Relaxed crystal structures

MnWCl5 (C2/m), relaxed in r2SCAN+U+rVV10:
{"group": "C2/m", "cell": {"a": 6.339, "b": 17.943, "c": 6.207, "beta": 109.27}, "sites": [["W", "4g", 0, 0.4032, 0], ["Mn", "4g", 0, 0.1898, 0], ["Cl", "4i", 0.2365, 0.5, 0.2437], ["Cl", "8j", 0.2354, 0.3018, 0.2366], ["Cl", "8j", 0.2614, 0.1008, 0.2418]]}

K2CuMnCl6 (P4/mnc), relaxed in r2SCAN+U+rVV10:
{"group": "P4/mnc", "cell": {"a": 6.66, "c": 10.519}, "sites": [["K", "4d", 0, 0.5, 0.25], ["Cu", "2a", 0, 0, 0], ["Mn", "2b", 0, 0, 0.5], ["Cl", "4e", 0, 0, 0.2678], ["Cl", "8h", 0.1841, 0.2925, 0]]}

K2CuMnCl6 (Cmc21), relaxed in r2SCAN+U+rVV10:
{"group": "Cmc2_1", "cell": {"a": 9.792, "b": 13.886, "c": 6.831}, "sites": [["K", "8b", 0.2601, 0.1256, 0.5], ["Mn", "4a", 0, 0.1252, -0.0061], ["Cu", "4a", 0, 0.3756, 0.5017], ["Cl", "8b", 0.256, 0.1245, -0.0002], ["Cl", "4a", 0, 0.9724, 0.1899], ["Cl", "4a", 0, 0.2257, 0.2803], ["Cl", "4a", 0, 0.2722, 0.7737], ["Cl", "4a", 0, 0.5205, 0.7427]]}

K2NiMnCl6 (P21/m), relaxed in r2SCAN+U+rVV10:
{"group": "P2_1/m", "cell": {"a": 6.885, "b": 9.797, "c": 6.821, "beta": 90.01}, "sites": [["K", "2e", 0.0455, 0.25, 0.9882], ["K", "2e", 0.5406, 0.25, 0.5109], ["Mn", "2c", 0, 0, 0.5], ["Ni", "2b", 0.5, 0, 0], ["Cl", "2e", 0.4976, 0.25, 0.0552], ["Cl", "2e", 1, 0.25, 0.4448], ["Cl", "4f", 0.2955, 0.0268, 0.7166], ["Cl", "4f", 0.7832, 0.028, 0.7961]]}

K2NiMnCl6 (P21/c), relaxed in r2SCAN+U+rVV10:
{"group": "P2_1/c", "cell": {"a": 9.823, "b": 6.839, "c": 6.854, "beta": 90.17}, "sites": [["K", "4e", 0.2369, 0.9955, 0.0318], ["Ni", "2c", 0, 0.5, 0], ["Mn", "2d", 0.5, 0.5, 0], ["Cl", "4e", 0.2414, 0.0449, 0.4992], ["Cl", "4e", 0.0235, 0.7254, 0.2744], ["Cl", "4e", 0.4782, 0.6931, 0.3068]]}

Mn3W2Cl12 (C2/m), relaxed in r2SCAN+U+rVV10:
{"group": "C2/m", "cell": {"a": 6.268, "b": 11.271, "c": 12.394, "beta": 104.12}, "sites": [["Mn", "2a", 0, 0, 0], ["Mn", "4g", 0, 0.3331, 0], ["W", "2c", 0, 0, 0.5], ["W", "2d", 0, 0.5, 0.5], ["Cl", "4i", 0.3919, 0, 0.1156], ["Cl", "8j", 0.3901, 0.3327, 0.1161], ["Cl", "4i", 0.1743, 0, 0.343], ["Cl", "8j", 0.7062, 0.1407, 0.4092]]}

K2NiMnCl6 (P4/mbm), relaxed in r2SCAN+U+rVV10:
{"group": "P4/mbm", "cell": {"a": 6.822, "c": 9.917}, "sites": [["K", "4f", 0, 0.5, 0.2327], ["Ni", "2a", 0, 0, 0], ["Mn", "2b", 0, 0, 0.5], ["Cl", "4e", 0, 0, 0.2417], ["Cl", "4g", 0.2659, 0.7659, 0], ["Cl", "4h", 0.1864, 0.6864, 0.5]]}
